Relaxed structures from a DFT study of the etch step (*Si)2(*SiH)SiF + HF(g) + H2O(g) → (*Si)(*SiH)SiF2 + *SiH + H2O(g) (HF breaking the Si-Si back bond, with H2O as the proton's relay) on Si(100)-(2×1), with one H on each dimer atom

They can include metastable forms and reference structures, such as a clean host or a free molecule. Learned potentials proposed many of the starting structures, and made any amorphous part.

A slab (F2H26OSi56), relaxed in r2SCAN+rVV10 with the first 32 atoms held:
85
Lattice="10.8715 0 0 0 10.8715 0 0 0 25" pbc="T T F"
H 0.806 0.806 6.005
H 6.239 0.804 6
H 1.912 1.912 6.005
H 7.35 1.914 6
H 3.524 3.524 6.005
H 8.957 3.522 6
H 4.63 4.63 6.005
H 10.068 4.632 6
H 0.804 6.239 6
H 6.242 6.242 6.005
H 7.348 7.348 6.005
H 1.914 7.35 6
H 3.522 8.957 6
H 8.959 8.959 6.005
H 4.632 10.068 6
H 10.066 10.066 6.005
Si 0 0 6.928
Si 5.436 0 6.928
Si 2.718 2.718 6.928
Si 8.154 2.718 6.928
Si 0 5.436 6.928
Si 5.436 5.436 6.928
Si 2.718 8.154 6.928
Si 8.154 8.154 6.928
Si 4.077 1.359 8.287
Si 9.513 1.359 8.287
Si 1.359 4.077 8.287
Si 6.795 4.077 8.287
Si 4.077 6.795 8.287
Si 9.513 6.795 8.287
Si 1.359 9.513 8.287
Si 6.795 9.513 8.287
Si 8.131 0.022 9.643
Si 5.46 2.694 9.643
Si 10.85 2.741 9.642
Si 8.172 5.415 9.644
Si 2.696 5.46 9.644
Si 0.024 8.131 9.643
Si 5.411 8.176 9.644
Si 2.741 10.849 9.644
Si 1.357 1.358 10.919
Si 4.08 4.078 10.917
Si 6.786 6.792 10.923
Si 9.514 9.514 10.917
Si 6.793 1.355 11.084
Si 9.512 4.078 11.076
Si 1.368 6.803 11.083
Si 4.073 9.508 11.083
Si 2.727 2.714 12.23
Si 5.426 5.435 12.249
Si 8.152 8.154 12.229
Si 0.007 10.865 12.238
Si 8.159 2.715 12.476
Si 0.001 5.443 12.469
Si 2.719 8.158 12.499
Si 5.434 10.861 12.483
Si 9.591 1.284 13.717
Si 4 1.421 13.724
Si 1.425 4.001 13.707
Si 6.732 4.148 13.718
Si 9.439 6.871 13.714
Si 6.868 9.428 13.726
Si 1.291 9.596 13.745
Si 4.155 6.735 13.755
Si 0.506 2.217 14.935
Si 4.954 3.199 14.929
Si 3.246 4.893 14.899
Si 7.661 5.936 14.937
Si 10.355 8.671 14.929
Si 8.653 10.371 14.935
Si 2.207 0.519 14.96
Si 5.962 7.638 14.965
F 2.87 8.332 15.996
H 0.122 2.613 16.323
H 5.297 2.851 16.341
H 8.056 5.554 16.327
H 10.694 8.292 16.337
H 8.282 10.744 16.333
H 2.574 0.189 16.365
H 5.629 8.007 16.368
F 2.824 5.21 16.45
H 2.485 7.974 16.814
H 2.04 6.338 17.722
O 1.88 7.248 18.012
H 0.925 7.363 18.003

A slab (F2H26OSi56), relaxed in r2SCAN+rVV10 with the first 32 atoms held:
85
Lattice="10.8715 0 0 0 10.8715 0 0 0 25" pbc="T T F"
H 0.806 0.806 6.005
H 6.239 0.804 6
H 1.912 1.912 6.005
H 7.35 1.914 6
H 3.524 3.524 6.005
H 8.957 3.522 6
H 4.63 4.63 6.005
H 10.068 4.632 6
H 0.804 6.239 6
H 6.242 6.242 6.005
H 7.348 7.348 6.005
H 1.914 7.35 6
H 3.522 8.957 6
H 8.959 8.959 6.005
H 4.632 10.068 6
H 10.066 10.066 6.005
Si 0 0 6.928
Si 5.436 0 6.928
Si 2.718 2.718 6.928
Si 8.154 2.718 6.928
Si 0 5.436 6.928
Si 5.436 5.436 6.928
Si 2.718 8.154 6.928
Si 8.154 8.154 6.928
Si 4.077 1.359 8.287
Si 9.513 1.359 8.287
Si 1.359 4.077 8.287
Si 6.795 4.077 8.287
Si 4.077 6.795 8.287
Si 9.513 6.795 8.287
Si 1.359 9.513 8.287
Si 6.795 9.513 8.287
Si 8.132 0.022 9.642
Si 5.459 2.695 9.643
Si 10.851 2.743 9.641
Si 8.174 5.416 9.643
Si 2.695 5.459 9.646
Si 0.024 8.13 9.646
Si 5.41 8.174 9.642
Si 2.739 10.848 9.643
Si 1.359 1.361 10.916
Si 4.08 4.078 10.921
Si 6.788 6.793 10.921
Si 9.514 9.514 10.92
Si 6.796 1.357 11.08
Si 9.524 4.09 11.076
Si 1.363 6.797 11.09
Si 4.062 9.497 11.08
Si 2.724 2.715 12.234
Si 5.429 5.438 12.248
Si 8.152 8.152 12.23
Si 0.008 10.87 12.234
Si 8.171 2.726 12.46
Si 0.006 5.445 12.495
Si 2.71 8.147 12.509
Si 5.427 10.853 12.46
Si 9.592 1.299 13.706
Si 4.002 1.404 13.705
Si 1.44 4.001 13.733
Si 6.747 4.149 13.706
Si 9.439 6.886 13.734
Si 6.852 9.431 13.708
Si 1.274 9.59 13.746
Si 4.147 6.716 13.766
Si 0.515 2.204 14.94
Si 4.993 3.159 14.902
Si 3.296 4.846 14.919
Si 7.65 5.945 14.939
Si 10.312 8.718 14.936
Si 8.617 10.405 14.909
Si 2.217 0.5 14.954
Si 5.946 7.648 14.96
F 2.327 7.782 16.152
H 2.599 0.139 16.35
H 0.131 2.589 16.334
H 5.342 2.808 16.312
H 8.037 5.562 16.335
H 8.243 10.779 16.306
H 1.648 7.154 16.386
H 5.591 8.032 16.356
H 10.598 8.422 16.367
F 2.966 5.065 16.5
O 0.524 5.977 16.603
H 0.967 5.239 17.037
H 10.567 6.134 17.064

A slab (F2H26OSi56), relaxed in r2SCAN+rVV10 with the first 32 atoms held:
85
Lattice="10.8715 0 0 0 10.8715 0 0 0 25" pbc="T T F"
H 0.806 0.806 6.005
H 6.239 0.804 6
H 1.912 1.912 6.005
H 7.35 1.914 6
H 3.524 3.524 6.005
H 8.957 3.522 6
H 4.63 4.63 6.005
H 10.068 4.632 6
H 0.804 6.239 6
H 6.242 6.242 6.005
H 7.348 7.348 6.005
H 1.914 7.35 6
H 3.522 8.957 6
H 8.959 8.959 6.005
H 4.632 10.068 6
H 10.066 10.066 6.005
Si 0 0 6.928
Si 5.436 0 6.928
Si 2.718 2.718 6.928
Si 8.154 2.718 6.928
Si 0 5.436 6.928
Si 5.436 5.436 6.928
Si 2.718 8.154 6.928
Si 8.154 8.154 6.928
Si 4.077 1.359 8.287
Si 9.513 1.359 8.287
Si 1.359 4.077 8.287
Si 6.795 4.077 8.287
Si 4.077 6.795 8.287
Si 9.513 6.795 8.287
Si 1.359 9.513 8.287
Si 6.795 9.513 8.287
Si 8.127 0.021 9.642
Si 5.458 2.689 9.642
Si 10.85 2.741 9.643
Si 8.176 5.414 9.641
Si 2.697 5.459 9.642
Si 0.023 8.132 9.642
Si 5.412 8.178 9.646
Si 2.741 10.854 9.647
Si 1.362 1.367 10.926
Si 4.076 4.072 10.914
Si 6.798 6.797 10.919
Si 9.51 9.511 10.916
Si 6.78 1.341 11.085
Si 9.51 4.075 11.077
Si 1.37 6.804 11.078
Si 4.08 9.521 11.087
Si 10.867 0.002 12.228
Si 5.442 5.422 12.224
Si 8.151 8.16 12.241
Si 2.731 2.719 12.251
Si 8.145 2.703 12.461
Si 0.007 5.445 12.461
Si 2.724 8.168 12.487
Si 5.429 10.86 12.516
Si 9.57 1.28 13.707
Si 1.421 4.018 13.718
Si 6.721 4.125 13.707
Si 4.178 6.733 13.708
Si 9.45 6.864 13.707
Si 1.283 9.606 13.727
Si 3.989 1.426 13.764
Si 6.867 9.416 13.76
Si 0.462 2.24 14.922
Si 3.245 4.936 14.893
Si 7.687 5.89 14.914
Si 10.361 8.665 14.926
Si 2.156 0.551 14.957
Si 4.941 3.216 14.956
Si 5.996 7.58 14.954
Si 8.657 10.368 14.953
F 4.716 10.134 16.162
H 0.074 2.621 16.312
H 8.069 5.506 16.305
H 10.756 8.285 16.324
H 2.408 0.222 16.386
H 5.305 2.886 16.365
F 2.855 5.443 16.401
H 5.665 7.82 16.384
H 4.087 9.464 16.421
H 8.305 10.75 16.351
H 2.017 8.543 16.691
H 3.028 7.383 16.788
O 2.955 8.347 16.786
